Relaxed structures from a DFT study of the gas-phase ligand exchange TiBr4 + Zn(C2H5)2 → Ti(C2H5)Br3 + Zn(C2H5)Br

They can include metastable forms and fragments. Learned potentials proposed many of the starting structures.

The products' complex (4 Br, 4 C, 10 H, 1 Ti and 1 Zn atoms, singlet), relaxed in ωB97X-D3(BJ):
20
pbc="F F F"
Ti -0.314 1.429 1.551
Br -1.398 3.304 0.714
Br -1.824 -0.204 0.129
Br 1.32 2.401 2.949
Br 1.595 0.463 0.088
Zn -0.042 -0.414 -1.5
C 0.19 -1.034 -3.343
H -0.117 -2.094 -3.389
H -0.525 -0.489 -3.983
C 1.622 -0.865 -3.867
H 1.728 -1.229 -4.904
H 2.351 -1.419 -3.253
H 1.938 0.191 -3.861
C -1.426 0.759 3.106
H -1.365 1.458 3.948
H -2.465 0.556 2.827
C -0.525 -0.455 3.203
H 0.269 -0.478 2.401
H 0.054 -0.481 4.136
H -1.064 -1.4 3.048
